Relaxed structures from a DFT study of the reaction O-H* + SiMe3(NMe2) → O-SiMe3* + HNMe2 (first ligand exchange) on hydroxylated monoclinic ZrO2(-111), with 2.3 terminal OH, 2.3 bridging OH and 2.3 H2O per nm²

They can include metastable forms, forms that only their symmetry keeps from distorting, and reference structures, such as a clean host or a free molecule. Many lattices were held, and may come from another functional. Learned potentials proposed many of the starting structures, and made any amorphous part.

A slab (5 C, 39 H, 1 N, 84 O, 1 Si and 36 Zr atoms), relaxed in r2SCAN+rVV10 with the first 54 atoms held:
166
Lattice="11.9703 0 0 -4.9808 11.1149 0 0 0 30" pbc="T T F"
H 5.86 0.413 6.001
H 0.212 4.119 6
H 6.529 7.819 6
H 2.756 1.686 6.136
H 9.077 5.382 6.142
H 3.428 9.094 6.138
O 3.111 2.58 6.241
H 2.304 3.185 6.204
O -2.541 6.278 6.242
H 8.622 6.88 6.203
O 3.781 9.988 6.242
H 2.974 10.592 6.203
O 6.649 0.411 6.551
O 0.999 4.117 6.552
O 7.317 7.815 6.551
H 7.423 2.475 6.791
H 1.771 6.178 6.793
H -3.879 9.885 6.791
O 7.936 3.178 7.227
O 2.284 6.882 7.227
O -3.366 10.587 7.227
O 10.723 0.509 7.805
O 5.073 4.215 7.805
O -0.578 7.92 7.805
O 4.259 0.51 7.94
O -1.391 4.214 7.941
O 4.928 7.92 7.941
Zr 9.599 2.321 8.351
Zr 3.822 2.596 8.441
Zr 3.948 6.026 8.35
Zr -1.828 6.301 8.441
Zr -1.702 9.731 8.35
Zr 4.492 10.006 8.441
O 8.315 0.715 8.514
O 2.665 4.42 8.515
O -2.986 8.125 8.513
Zr 6.312 0.16 8.611
O 1.773 2 8.566
Zr 0.662 3.865 8.612
O 8.094 5.705 8.568
Zr 6.982 7.569 8.611
O 2.442 9.41 8.565
Zr 0.514 0.441 8.912
Zr 6.833 4.146 8.912
Zr 1.183 7.851 8.912
O 5.869 2.146 9.228
O 0.219 5.851 9.228
O 6.539 9.556 9.228
O -0.573 2.288 9.497
O 5.747 5.994 9.497
O 0.096 9.698 9.497
O 8.567 3.174 9.825
O 2.917 6.88 9.825
O -2.733 10.584 9.825
O 3.773 2.897 10.496
O -1.876 6.607 10.492
O 4.441 10.303 10.496
O 6.674 0.201 10.878
O 1.026 3.904 10.878
O 7.343 7.609 10.88
O 6.542 4.037 11.05
O 0.889 7.744 11.05
O 0.221 0.336 11.05
Zr 5.518 2.045 11.399
Zr -0.133 5.747 11.4
Zr 6.186 9.451 11.401
O 4.245 0.459 11.647
O -1.402 4.158 11.64
Zr -0.256 2.349 11.667
Zr 6.064 6.047 11.658
O 4.918 7.866 11.665
Zr 0.412 9.755 11.661
O 4.084 5.441 11.842
Zr 2.932 7.259 11.847
Zr -2.713 10.974 11.847
O 9.739 1.734 11.852
Zr 8.594 3.555 11.851
O -1.562 9.146 11.86
Zr 8.467 0.147 12.08
Zr 2.818 3.855 12.085
Zr -2.83 7.555 12.076
O 8.111 5.562 12.445
O 2.457 9.269 12.447
O 1.776 1.866 12.452
O 7.313 1.997 12.618
O 1.656 5.702 12.614
O -3.991 9.41 12.615
O 4.568 2.994 12.989
O -1.102 6.669 12.988
O 5.239 10.416 12.988
O -0.245 2.735 13.708
O 6.075 6.383 13.687
O 0.428 10.147 13.683
O 8.933 3.616 14.015
O 3.263 7.316 14.008
O -2.404 11.036 14.004
O 8.113 0.034 14.239
O 2.473 3.759 14.244
O -3.183 7.454 14.237
Zr 1.496 1.766 14.61
Zr 7.834 5.452 14.587
Zr 2.165 9.166 14.589
O 0.875 7.626 14.809
Zr 7.682 2.024 14.862
O 6.579 3.888 14.932
Zr 2.022 5.749 14.882
O 6.325 8.856 14.919
Zr -3.643 9.434 14.857
O 0.241 0.162 14.992
O 5.669 1.471 14.982
Zr 4.521 3.302 15.033
Zr -1.138 7.021 15.032
Zr 5.195 10.72 15.028
O 0.034 5.208 15.068
Zr 5.049 7.269 15.148
Zr -1.249 3.58 15.218
Zr -0.612 11.001 15.155
O 9.713 1.66 15.534
O 4.089 5.356 15.542
O -1.605 9.115 15.558
O 3.26 1.691 15.72
O -2.386 5.407 15.701
O 3.922 9.093 15.722
O 0.442 2.714 16.2
O 6.719 6.43 16.279
O 1.048 10.123 16.283
H 7.242 7.155 16.676
H 1.563 10.837 16.703
O 7.342 1.755 16.936
O 1.871 6.084 16.936
O -4.015 9.067 16.925
H 0.736 2.767 17.163
O 5.275 3.336 17.246
O -0.414 7.217 17.225
H 6.079 2.719 17.265
H 5.647 4.23 17.289
H 0.493 6.765 17.269
H -0.209 8.165 17.251
H 6.632 9.893 17.272
O 5.745 10.393 17.28
H 8.145 1.792 17.467
H 2.653 5.89 17.459
H -3.226 9.079 17.477
H 5.076 9.738 17.523
H 10.256 2.542 17.848
H -1.519 4.337 17.772
H 1.648 0.724 17.975
H 3.136 2.579 18.291
C 10.318 3.468 18.434
H -0.012 0.798 18.564
C 1.01 1.115 18.779
N 1.102 2.575 18.814
H 9.355 3.62 18.933
H 2.557 4.087 19.003
C 2.48 3 19.057
H 0.71 5.641 19.244
Si -0.223 3.387 19.644
H 1.332 0.657 19.726
H 2.851 2.673 20.042
C 0.316 5.104 20.111
H -0.541 5.672 20.485
H 10.83 1.438 20.9
H 1.081 5.097 20.893
C -0.74 2.422 21.159
H 10.453 2.96 21.71
H 0.102 2.27 21.842

A slab (5 C, 39 H, 1 N, 84 O, 1 Si and 36 Zr atoms), relaxed in r2SCAN+rVV10 with the first 54 atoms held:
166
Lattice="11.9703 0 0 -4.9808 11.1149 0 0 0 30" pbc="T T F"
H 5.86 0.413 6.001
H 0.212 4.119 6
H 6.529 7.819 6
H 2.756 1.686 6.136
H 9.077 5.382 6.142
H 3.428 9.094 6.138
O 3.111 2.58 6.241
H 2.304 3.185 6.204
O -2.541 6.278 6.242
H 8.622 6.88 6.203
O 3.781 9.988 6.242
H 2.974 10.592 6.203
O 6.649 0.411 6.551
O 0.999 4.117 6.552
O 7.317 7.815 6.551
H 7.423 2.475 6.791
H 1.771 6.178 6.793
H -3.879 9.885 6.791
O 7.936 3.178 7.227
O 2.284 6.882 7.227
O -3.366 10.587 7.227
O 10.723 0.509 7.805
O 5.073 4.215 7.805
O -0.578 7.92 7.805
O 4.259 0.51 7.94
O -1.391 4.214 7.941
O 4.928 7.92 7.941
Zr 9.599 2.321 8.351
Zr 3.822 2.596 8.441
Zr 3.948 6.026 8.35
Zr -1.828 6.301 8.441
Zr -1.702 9.731 8.35
Zr 4.492 10.006 8.441
O 8.315 0.715 8.514
O 2.665 4.42 8.515
O -2.986 8.125 8.513
Zr 6.312 0.16 8.611
O 1.773 2 8.566
Zr 0.662 3.865 8.612
O 8.094 5.705 8.568
Zr 6.982 7.569 8.611
O 2.442 9.41 8.565
Zr 0.514 0.441 8.912
Zr 6.833 4.146 8.912
Zr 1.183 7.851 8.912
O 5.869 2.146 9.228
O 0.219 5.851 9.228
O 6.539 9.556 9.228
O -0.573 2.288 9.497
O 5.747 5.994 9.497
O 0.096 9.698 9.497
O 8.567 3.174 9.825
O 2.917 6.88 9.825
O -2.733 10.584 9.825
O 3.777 2.907 10.489
O -1.876 6.613 10.496
O 4.449 10.322 10.494
O 6.678 0.197 10.88
O 1.026 3.91 10.875
O 7.349 7.616 10.878
O 0.219 0.332 11.053
O 6.542 4.043 11.05
O 0.891 7.747 11.05
Zr 5.521 2.043 11.396
Zr -0.136 5.751 11.398
Zr 6.188 9.451 11.401
O 4.248 0.457 11.638
O -1.408 4.163 11.629
O 4.913 7.862 11.61
Zr -0.254 2.347 11.662
Zr 6.065 6.059 11.66
Zr 0.41 9.759 11.668
Zr 8.589 3.565 11.848
Zr 2.939 7.269 11.849
Zr -2.713 10.972 11.846
O 9.747 1.73 11.882
O 4.097 5.445 11.876
O -1.565 9.149 11.856
Zr 8.471 0.14 12.081
Zr 2.819 3.855 12.072
Zr -2.834 7.563 12.09
O 1.794 1.865 12.439
O 8.099 5.575 12.449
O 2.45 9.274 12.45
O 7.314 1.996 12.607
O 1.661 5.709 12.614
O -3.991 9.409 12.622
O 4.556 2.978 12.977
O -1.089 6.696 12.992
O 5.199 10.321 13.004
O -0.215 2.78 13.672
O 6.109 6.519 13.694
O 0.426 10.133 13.703
O 8.922 3.641 13.996
O 3.284 7.338 14.003
O -2.362 11.037 14
O 2.471 3.756 14.232
O 8.123 0.055 14.25
O -3.18 7.474 14.258
Zr 1.504 1.762 14.583
Zr 7.824 5.481 14.601
Zr 2.183 9.174 14.593
O 0.191 0.227 14.694
Zr 7.674 2.043 14.848
O 6.557 3.893 14.83
Zr 2.034 5.742 14.857
O 0.933 7.606 14.933
Zr -3.607 9.484 14.865
O 5.674 1.47 14.991
Zr 4.514 3.305 15.015
O 0.027 5.189 14.986
Zr -1.124 7.016 15.036
Zr 5.199 10.738 15.042
Zr -1.266 3.605 15.146
Zr 5.068 7.3 15.189
O 6.403 8.923 15.191
Zr -0.605 10.999 15.187
O 9.72 1.711 15.527
O 4.062 5.402 15.536
O -1.553 9.053 15.54
O 3.272 1.712 15.687
O -2.392 5.404 15.714
O 3.941 9.108 15.71
O 0.379 2.702 16.274
O 6.667 6.307 16.253
O 1.076 10.134 16.295
H 0.903 3.398 16.713
H 1.596 10.837 16.722
O -3.599 10.226 16.83
O 7.361 1.865 16.932
O 1.7 5.436 16.928
H 11.062 0.904 17.192
H 6.087 2.796 17.239
O 5.283 3.413 17.195
H 5.662 4.307 17.152
H 6.865 6.482 17.221
O -0.382 6.984 17.248
H 6.937 10.711 17.198
O 5.978 11.054 17.192
H 0.428 6.375 17.261
H -0.024 7.878 17.352
H -2.934 9.89 17.438
H 8.165 1.89 17.462
H 2.504 5.421 17.457
H 9.043 4.977 18.065
H 5.353 8.287 18.051
H -2.535 7.992 18.263
H 6.983 8.855 18.397
H 4.763 5.975 18.463
C 6.18 8.224 18.774
N 6.631 6.841 18.91
C 8.792 4.89 19.128
H 8.066 4.079 19.251
C 5.511 5.976 19.27
C -2.657 7.909 19.348
H 5.838 4.944 19.415
H 9.701 4.602 19.666
H 5.801 8.645 19.719
H -2.998 8.868 19.75
Si 8.146 6.52 19.759
H -1.665 7.7 19.759
H 5.007 6.312 20.189
C 7.849 6.444 21.605
H 7.171 5.629 21.874
H 7.415 7.377 21.979
H 8.787 6.28 22.143

A slab (5 C, 39 H, 1 N, 84 O, 1 Si and 36 Zr atoms), relaxed in r2SCAN+rVV10 with the first 54 atoms held:
166
Lattice="11.9703 0 0 -4.9808 11.1149 0 0 0 30" pbc="T T F"
H 5.86 0.413 6.001
H 0.212 4.119 6
H 6.529 7.819 6
H 2.756 1.686 6.136
H 9.077 5.382 6.142
H 3.428 9.094 6.138
O 3.111 2.58 6.241
H 2.304 3.185 6.204
O -2.541 6.278 6.242
H 8.622 6.88 6.203
O 3.781 9.988 6.242
H 2.974 10.592 6.203
O 6.649 0.411 6.551
O 0.999 4.117 6.552
O 7.317 7.815 6.551
H 7.423 2.475 6.791
H 1.771 6.178 6.793
H -3.879 9.885 6.791
O 7.936 3.178 7.227
O 2.284 6.882 7.227
O -3.366 10.587 7.227
O 10.723 0.509 7.805
O 5.073 4.215 7.805
O -0.578 7.92 7.805
O 4.259 0.51 7.94
O -1.391 4.214 7.941
O 4.928 7.92 7.941
Zr 9.599 2.321 8.351
Zr 3.822 2.596 8.441
Zr 3.948 6.026 8.35
Zr -1.828 6.301 8.441
Zr -1.702 9.731 8.35
Zr 4.492 10.006 8.441
O 8.315 0.715 8.514
O 2.665 4.42 8.515
O -2.986 8.125 8.513
Zr 6.312 0.16 8.611
O 1.773 2 8.566
Zr 0.662 3.865 8.612
O 8.094 5.705 8.568
Zr 6.982 7.569 8.611
O 2.442 9.41 8.565
Zr 0.514 0.441 8.912
Zr 6.833 4.146 8.912
Zr 1.183 7.851 8.912
O 5.869 2.146 9.228
O 0.219 5.851 9.228
O 6.539 9.556 9.228
O -0.573 2.288 9.497
O 5.747 5.994 9.497
O 0.096 9.698 9.497
O 8.567 3.174 9.825
O 2.917 6.88 9.825
O -2.733 10.584 9.825
O 3.772 2.898 10.497
O -1.878 6.599 10.494
O 4.442 10.301 10.495
O 6.674 0.198 10.878
O 1.025 3.903 10.881
O 7.343 7.61 10.88
O 0.224 0.334 11.05
O 6.541 4.04 11.05
O 0.891 7.742 11.05
Zr 5.516 2.046 11.4
Zr -0.131 5.747 11.403
Zr 6.187 9.451 11.401
O 4.25 0.458 11.658
Zr -0.254 2.343 11.661
O -1.399 4.161 11.663
Zr 6.064 6.052 11.668
O 4.919 7.866 11.665
Zr 0.414 9.753 11.66
O 9.736 1.734 11.836
Zr 8.589 3.556 11.844
O 4.088 5.44 11.843
O -1.565 9.147 11.84
Zr -2.711 10.966 11.846
Zr 2.938 7.254 11.853
Zr 8.47 0.148 12.076
Zr 2.819 3.855 12.086
Zr -2.828 7.559 12.078
O 8.108 5.566 12.446
O 2.458 9.265 12.45
O 1.79 1.859 12.452
O 7.309 1.998 12.611
O 1.663 5.701 12.618
O -3.991 9.406 12.618
O 4.565 3.001 12.991
O -1.083 6.708 12.983
O 5.242 10.415 12.988
O -0.25 2.683 13.694
O 6.068 6.404 13.703
O 0.419 10.108 13.691
O 8.915 3.603 13.999
O 3.265 7.309 14.023
O -2.39 11.02 14.004
O 8.115 0.047 14.23
O -3.18 7.451 14.241
O 2.461 3.745 14.254
Zr 1.504 1.749 14.592
Zr 7.826 5.452 14.585
Zr 2.167 9.161 14.586
Zr 7.672 2.021 14.861
O 6.571 3.886 14.941
O 0.013 5.168 14.943
Zr 2.028 5.73 14.899
O 0.913 7.598 14.939
Zr -3.629 9.432 14.869
O 0.251 0.185 14.953
O 5.664 1.465 14.961
Zr 4.514 3.298 15.039
Zr -1.138 6.999 15.034
O 6.334 8.876 14.978
Zr 5.184 10.715 15.031
Zr -1.271 3.579 15.161
Zr 5.055 7.28 15.196
Zr -0.605 10.987 15.166
O 9.718 1.676 15.56
O 4.082 5.365 15.55
O -1.585 9.09 15.559
O 3.261 1.681 15.707
O -2.385 5.381 15.694
O 3.927 9.121 15.677
O 0.402 2.731 16.284
O 6.769 6.415 16.261
O 1.073 10.139 16.28
H 0.916 3.445 16.703
H 7.269 7.13 16.697
H 1.587 10.861 16.692
O 7.329 1.724 16.929
O 1.635 5.537 16.94
O -3.973 9.159 16.939
O 5.245 3.294 17.249
H 0.376 6.39 17.223
O -0.459 6.997 17.234
H 11.24 0.503 17.332
H 6.049 2.679 17.271
H 5.618 4.187 17.306
H -0.113 7.898 17.323
H 6.71 10.117 17.276
O 5.898 10.721 17.258
H 8.131 1.718 17.461
H 3.987 7.648 17.516
H -3.171 9.159 17.472
H 2.242 5.631 17.704
H 5.247 6.62 18.273
C 4.622 7.505 18.401
H 5.266 8.385 18.484
H 1.632 8.665 18.704
H 3.066 3.764 19.271
H 4.481 4.784 19.515
H 0.832 4.726 19.599
N 2.634 5.801 19.62
C 2.15 8.709 19.667
H 2.66 9.677 19.703
C 3.453 4.615 19.845
Si 3.417 7.352 19.818
H 0.648 6.458 19.872
C 1.275 5.595 20.102
H 1.403 8.698 20.465
H 3.48 4.326 20.908
H 1.236 5.409 21.188
H 5.098 6.714 21.542
C 4.316 7.475 21.454
H 4.795 8.452 21.565
H 3.63 7.345 22.297

A slab (5 C, 39 H, 1 N, 84 O, 1 Si and 36 Zr atoms), relaxed in r2SCAN+rVV10 with the first 54 atoms held:
166
Lattice="11.9703 0 0 -4.9808 11.1149 0 0 0 30" pbc="T T F"
H 5.86 0.413 6.001
H 0.212 4.119 6
H 6.529 7.819 6
H 2.756 1.686 6.136
H 9.077 5.382 6.142
H 3.428 9.094 6.138
O 3.111 2.58 6.241
H 2.304 3.185 6.204
O -2.541 6.278 6.242
H 8.622 6.88 6.203
O 3.781 9.988 6.242
H 2.974 10.592 6.203
O 6.649 0.411 6.551
O 0.999 4.117 6.552
O 7.317 7.815 6.551
H 7.423 2.475 6.791
H 1.771 6.178 6.792
H -3.879 9.885 6.791
O 7.936 3.178 7.227
O 2.284 6.882 7.227
O -3.366 10.587 7.227
O 10.723 0.509 7.805
O 5.073 4.215 7.805
O -0.578 7.92 7.805
O 4.259 0.51 7.94
O -1.391 4.214 7.941
O 4.928 7.92 7.941
Zr 9.599 2.321 8.351
Zr 3.822 2.596 8.441
Zr 3.948 6.026 8.35
Zr -1.828 6.301 8.441
Zr -1.702 9.731 8.35
Zr 4.492 10.006 8.441
O 8.315 0.715 8.514
O 2.665 4.42 8.515
O -2.986 8.125 8.513
Zr 6.312 0.16 8.612
O 1.773 2 8.566
Zr 0.662 3.864 8.612
O 8.094 5.704 8.568
Zr 6.982 7.569 8.612
O 2.442 9.41 8.565
Zr 0.514 0.441 8.912
Zr 6.834 4.146 8.912
Zr 1.183 7.85 8.912
O 5.869 2.146 9.228
O 0.219 5.851 9.228
O 6.539 9.556 9.228
O -0.573 2.288 9.497
O 5.747 5.994 9.497
O 0.096 9.698 9.497
O 8.567 3.174 9.825
O 2.917 6.88 9.825
O -2.733 10.584 9.825
O 3.772 2.893 10.5
O -1.878 6.596 10.494
O 4.439 10.3 10.495
O 6.672 0.199 10.881
O 1.025 3.903 10.881
O 7.343 7.608 10.878
O 0.223 0.334 11.049
O 6.542 4.037 11.05
O 0.891 7.741 11.05
Zr 5.514 2.046 11.409
Zr -0.132 5.745 11.401
Zr 6.184 9.452 11.4
O 4.249 0.457 11.666
Zr -0.256 2.345 11.661
O -1.401 4.162 11.663
Zr 6.064 6.048 11.66
O 4.919 7.867 11.669
Zr 0.413 9.753 11.661
O 9.734 1.735 11.837
Zr 8.589 3.554 11.848
O 4.083 5.441 11.834
Zr 2.936 7.258 11.849
O -1.567 9.144 11.836
Zr -2.712 10.965 11.846
Zr 8.468 0.147 12.079
Zr 2.828 3.851 12.091
Zr -2.83 7.556 12.076
O 1.786 1.859 12.453
O 8.106 5.563 12.451
O 2.456 9.267 12.452
O 7.309 1.995 12.62
O 1.659 5.698 12.619
O -3.994 9.404 12.612
O 4.574 3.011 13.001
O -1.079 6.709 12.987
O 5.241 10.423 12.986
O -0.255 2.692 13.693
O 6.055 6.374 13.693
O 0.414 10.096 13.693
O 8.905 3.604 14.006
O 3.256 7.311 14.007
O -2.399 11.008 13.996
O 8.117 0.036 14.239
O -3.184 7.451 14.232
O 2.469 3.747 14.255
Zr 1.497 1.747 14.59
Zr 7.816 5.455 14.595
Zr 2.164 9.16 14.597
Zr 7.664 2.016 14.871
Zr 2.017 5.727 14.87
O 6.322 8.882 14.934
Zr -3.637 9.43 14.855
O 0.247 0.181 14.965
O 5.657 1.465 14.951
O 6.575 3.884 14.996
O 0.012 5.172 14.963
Zr -1.14 7.002 15.033
O 0.913 7.595 14.955
Zr 5.178 10.707 15.034
Zr 4.518 3.304 15.075
Zr -1.278 3.575 15.166
Zr 5.048 7.278 15.166
Zr -0.61 10.986 15.164
O 9.717 1.677 15.563
O 4.061 5.387 15.581
O -1.596 9.088 15.565
O 3.247 1.667 15.682
O -2.385 5.395 15.688
O 3.931 9.093 15.702
O 6.765 6.495 16.24
O 0.399 2.731 16.28
O 1.068 10.145 16.274
H 7.272 7.251 16.606
H 0.914 3.45 16.694
H 1.584 10.875 16.675
O 7.327 1.603 16.919
O 1.663 5.442 16.939
O -4.002 9.071 16.919
O 5.114 3.079 17.25
H 11.26 0.469 17.335
H 5.95 2.535 17.277
H 0.364 6.403 17.287
O -0.439 7.014 17.256
H -0.071 7.907 17.336
H 6.68 10.072 17.282
O 5.892 10.699 17.257
H 8.134 1.589 17.445
H -3.195 9.06 17.447
H 2.475 5.462 17.457
H 7.9 4.145 17.792
H 5.243 3.847 17.883
H 4.332 6.433 18.327
H 8.316 5.718 18.458
H 6.054 6.682 18.624
C 8.165 4.667 18.717
H 9.128 4.277 19.065
C 5.139 6.275 19.057
H 3.22 4.491 19.332
N 5.296 4.848 19.333
H 6.458 1.968 19.606
C 4.094 4.315 19.972
Si 6.863 4.389 20.017
H 4.885 6.847 19.963
H 4.182 3.237 20.111
C 6.784 2.577 20.455
H 7.784 2.232 20.739
H 3.889 4.786 20.947
H 6.119 2.374 21.298
H 7.296 6.477 21.299
C 7.228 5.412 21.539
H 8.183 5.117 21.986
H 6.456 5.29 22.305

A slab (3 C, 32 H, 84 O, 1 Si and 36 Zr atoms), relaxed in r2SCAN+rVV10 with the first 54 atoms held:
156
Lattice="11.9703 0 0 -4.9808 11.1149 0 0 0 30" pbc="T T F"
H 5.86 0.413 6.001
H 0.212 4.119 6
H 6.529 7.819 6
H 2.756 1.686 6.136
H 9.077 5.382 6.142
H 3.428 9.094 6.138
O 3.111 2.58 6.241
H 2.304 3.185 6.204
O -2.541 6.278 6.242
H 8.622 6.88 6.203
O 3.781 9.988 6.242
H 2.974 10.592 6.203
O 6.649 0.411 6.551
O 0.999 4.117 6.552
O 7.317 7.815 6.551
H 7.423 2.475 6.791
H 1.771 6.178 6.793
H -3.879 9.885 6.791
O 7.936 3.178 7.227
O 2.284 6.882 7.227
O -3.366 10.587 7.227
O 10.723 0.509 7.805
O 5.073 4.215 7.805
O -0.578 7.92 7.805
O 4.259 0.51 7.94
O -1.391 4.214 7.941
O 4.928 7.92 7.941
Zr 9.599 2.321 8.351
Zr 3.822 2.596 8.441
Zr 3.948 6.026 8.35
Zr -1.828 6.301 8.441
Zr -1.702 9.731 8.35
Zr 4.492 10.006 8.441
O 8.315 0.715 8.514
O 2.665 4.42 8.515
O -2.986 8.125 8.513
Zr 6.312 0.16 8.611
O 1.773 2 8.566
Zr 0.662 3.865 8.612
O 8.094 5.705 8.568
Zr 6.982 7.569 8.611
O 2.442 9.41 8.565
Zr 0.514 0.441 8.912
Zr 6.833 4.146 8.912
Zr 1.183 7.851 8.912
O 5.869 2.146 9.228
O 0.219 5.851 9.228
O 6.539 9.556 9.228
O -0.573 2.288 9.497
O 5.747 5.994 9.497
O 0.096 9.698 9.497
O 8.567 3.174 9.825
O 2.917 6.88 9.825
O -2.733 10.584 9.825
O 3.78 2.905 10.491
O -1.875 6.609 10.492
O 4.442 10.318 10.498
O 6.68 0.204 10.88
O 1.025 3.904 10.879
O 7.345 7.612 10.876
O 0.22 0.335 11.05
O 0.892 7.748 11.049
O 6.542 4.036 11.054
Zr 5.527 2.04 11.399
Zr -0.135 5.748 11.401
Zr 6.182 9.456 11.399
O 4.247 0.453 11.625
O -1.405 4.162 11.647
O 4.913 7.867 11.636
Zr -0.26 2.349 11.668
Zr 6.067 6.052 11.66
Zr 0.413 9.76 11.66
Zr 2.937 7.264 11.844
Zr -2.71 10.97 11.844
O 9.736 1.738 11.853
Zr 8.587 3.554 11.854
O 4.094 5.436 11.865
O -1.557 9.148 11.859
Zr 8.465 0.154 12.097
Zr 2.822 3.848 12.071
Zr -2.831 7.561 12.075
O 1.784 1.862 12.441
O 8.115 5.567 12.443
O 2.455 9.277 12.447
O 7.312 1.997 12.633
O 1.66 5.704 12.607
O -3.989 9.411 12.612
O 4.544 2.934 12.99
O -1.089 6.696 12.984
O 5.226 10.402 12.993
O -0.245 2.721 13.7
O 6.094 6.46 13.676
O 0.447 10.176 13.694
O 8.932 3.623 14.023
O 3.268 7.334 13.993
O -2.368 11.028 13.995
O 2.473 3.759 14.234
O -3.177 7.461 14.236
O 8.107 0.056 14.276
Zr 1.513 1.759 14.58
Zr 7.824 5.469 14.582
Zr 2.182 9.167 14.583
O 6.529 3.92 14.776
O 0.265 0.188 14.929
Zr 7.694 2.066 14.91
Zr 2.021 5.741 14.854
O 0.911 7.604 14.88
Zr -3.619 9.442 14.859
Zr 4.517 3.319 15.023
O 0.016 5.18 14.98
Zr -1.136 7.012 15.03
O 6.346 8.884 14.973
Zr 5.196 10.717 15.038
O 5.718 1.482 15.135
Zr -1.261 3.585 15.202
Zr 5.052 7.301 15.154
Zr -0.597 11.001 15.175
O 9.762 1.643 15.515
O 4.066 5.405 15.526
O -1.574 9.107 15.546
O 3.274 1.691 15.683
O -2.386 5.415 15.695
O 3.928 9.1 15.708
O 0.463 2.725 16.256
O 6.706 6.412 16.276
O 1.037 10.036 16.304
H 0.965 3.429 16.706
H 7.228 7.114 16.71
O 1.691 5.511 16.925
O -3.956 9.124 16.924
H 1.58 10.606 16.865
O 7.57 2.482 16.951
H 6.121 3.085 17.176
O 5.205 3.52 17.182
H 5.393 4.47 17.247
O -0.399 7.076 17.225
O 5.93 10.659 17.242
H 0.401 6.46 17.27
H -0.028 7.971 17.273
H 6.741 10.049 17.261
H 11.265 0.433 17.391
H 2.483 5.518 17.472
H -3.161 9.121 17.468
H 10.724 2.577 17.886
H 9.942 4.186 17.938
H 3.791 11.108 18.34
Si 8.269 2.437 18.439
C 9.982 3.19 18.405
C 8.277 0.67 19.042
H 7.246 0.327 19.19
H 7.216 4.524 19.28
H 10.359 3.351 19.42
C 7.259 3.481 19.615
H 6.232 3.121 19.717
H 8.79 0.565 20.004
H 7.716 3.479 20.61

A slab (3 C, 32 H, 84 O, 1 Si and 36 Zr atoms), relaxed in r2SCAN+rVV10 with the first 54 atoms held:
156
Lattice="11.9703 0 0 -4.9808 11.1149 0 0 0 30" pbc="T T F"
H 5.86 0.413 6.001
H 0.212 4.119 6
H 6.529 7.819 6
H 2.756 1.686 6.136
H 9.077 5.382 6.142
H 3.428 9.094 6.138
O 3.111 2.58 6.241
H 2.304 3.185 6.204
O -2.541 6.278 6.242
H 8.622 6.88 6.203
O 3.781 9.988 6.242
H 2.974 10.592 6.203
O 6.649 0.411 6.551
O 0.999 4.117 6.552
O 7.317 7.815 6.551
H 7.423 2.475 6.791
H 1.771 6.178 6.793
H -3.879 9.885 6.791
O 7.936 3.178 7.227
O 2.284 6.882 7.227
O -3.366 10.587 7.227
O 10.723 0.509 7.805
O 5.073 4.215 7.805
O -0.578 7.92 7.805
O 4.259 0.51 7.94
O -1.391 4.214 7.941
O 4.928 7.92 7.941
Zr 9.599 2.321 8.351
Zr 3.822 2.596 8.441
Zr 3.948 6.026 8.35
Zr -1.828 6.301 8.441
Zr -1.702 9.731 8.35
Zr 4.492 10.006 8.441
O 8.315 0.715 8.514
O 2.665 4.42 8.515
O -2.986 8.125 8.513
Zr 6.312 0.16 8.611
O 1.773 2 8.566
Zr 0.662 3.865 8.612
O 8.094 5.705 8.568
Zr 6.982 7.569 8.611
O 2.442 9.41 8.565
Zr 0.514 0.441 8.912
Zr 6.833 4.146 8.912
Zr 1.183 7.851 8.912
O 5.869 2.146 9.228
O 0.219 5.851 9.228
O 6.539 9.556 9.228
O -0.573 2.288 9.497
O 5.747 5.994 9.497
O 0.096 9.698 9.497
O 8.567 3.174 9.825
O 2.917 6.88 9.825
O -2.733 10.584 9.825
O 3.778 2.912 10.494
O -1.875 6.611 10.494
O 4.449 10.322 10.493
O 6.679 0.2 10.883
O 1.027 3.912 10.876
O 7.348 7.614 10.879
O 6.543 4.044 11.048
O 0.22 0.336 11.053
O 0.889 7.746 11.05
Zr 5.518 2.048 11.4
Zr -0.132 5.749 11.397
Zr 6.186 9.451 11.399
O 4.248 0.463 11.636
O -1.409 4.161 11.623
O 4.913 7.859 11.611
Zr -0.252 2.349 11.664
Zr 6.062 6.059 11.658
Zr 0.409 9.759 11.668
Zr 8.592 3.561 11.845
Zr -2.712 10.981 11.842
O 9.749 1.727 11.888
O 4.095 5.449 11.87
Zr 2.937 7.267 11.851
O -1.566 9.151 11.853
Zr 8.469 0.136 12.081
Zr 2.818 3.862 12.083
Zr -2.83 7.563 12.081
O 1.796 1.877 12.442
O 8.095 5.571 12.445
O 2.449 9.271 12.452
O 7.312 2.002 12.617
O 1.662 5.711 12.617
O -3.99 9.409 12.618
O 4.571 3.007 12.985
O -1.091 6.683 12.989
O 5.188 10.3 13.001
O -0.211 2.804 13.673
O 6.105 6.503 13.703
O 0.423 10.133 13.696
O 8.915 3.642 13.993
O 3.295 7.33 14.012
O -2.36 11.041 13.976
O 8.127 0.053 14.245
O 2.478 3.771 14.249
O -3.183 7.472 14.243
O 0.168 0.233 14.617
Zr 1.499 1.754 14.586
Zr 7.837 5.476 14.586
Zr 2.178 9.181 14.597
Zr -3.609 9.491 14.831
O 5.664 1.47 14.948
Zr 7.668 2.036 14.85
Zr 2.041 5.749 14.881
O 0.929 7.613 14.907
Zr 4.521 3.308 15.028
O 6.578 3.894 14.957
O 0.041 5.193 15.021
Zr -1.122 7.023 15.03
Zr 5.199 10.741 15.038
Zr -1.265 3.611 15.148
Zr 5.069 7.3 15.196
O 6.416 8.929 15.218
Zr -0.617 11.001 15.18
O 9.706 1.722 15.538
O -1.566 9.05 15.52
O 4.097 5.407 15.572
O 3.272 1.716 15.659
O -2.385 5.409 15.7
O 3.948 9.106 15.703
O 0.363 2.677 16.276
O 6.77 6.392 16.273
O 1.069 10.147 16.28
O -3.509 10.472 16.701
H 1.583 10.877 16.683
H 0.896 3.331 16.759
O 7.304 1.64 16.912
O 1.72 5.573 16.954
H 7.005 10.796 17.114
H 11.033 0.913 17.197
O -0.415 7.053 17.245
O 6.017 11.059 17.16
H 5.969 2.511 17.264
O 5.151 3.108 17.26
H 0.411 6.466 17.279
H -0.079 7.958 17.335
H -2.935 10.068 17.359
H 8.085 1.63 17.474
H 2.513 5.615 17.497
H 5.469 3.965 17.568
H 7.602 3.923 17.852
Si 7.007 6.372 17.908
H -2.975 7.836 17.966
H 8.957 4.95 18.299
H 4.788 7.431 18.312
H 7.513 8.762 18.328
C 7.88 4.806 18.434
H 4.64 5.673 18.442
C 8.03 7.812 18.483
C 5.295 6.521 18.667
H 7.697 4.585 19.491
H 8.239 7.708 19.554
H 5.354 6.611 19.756
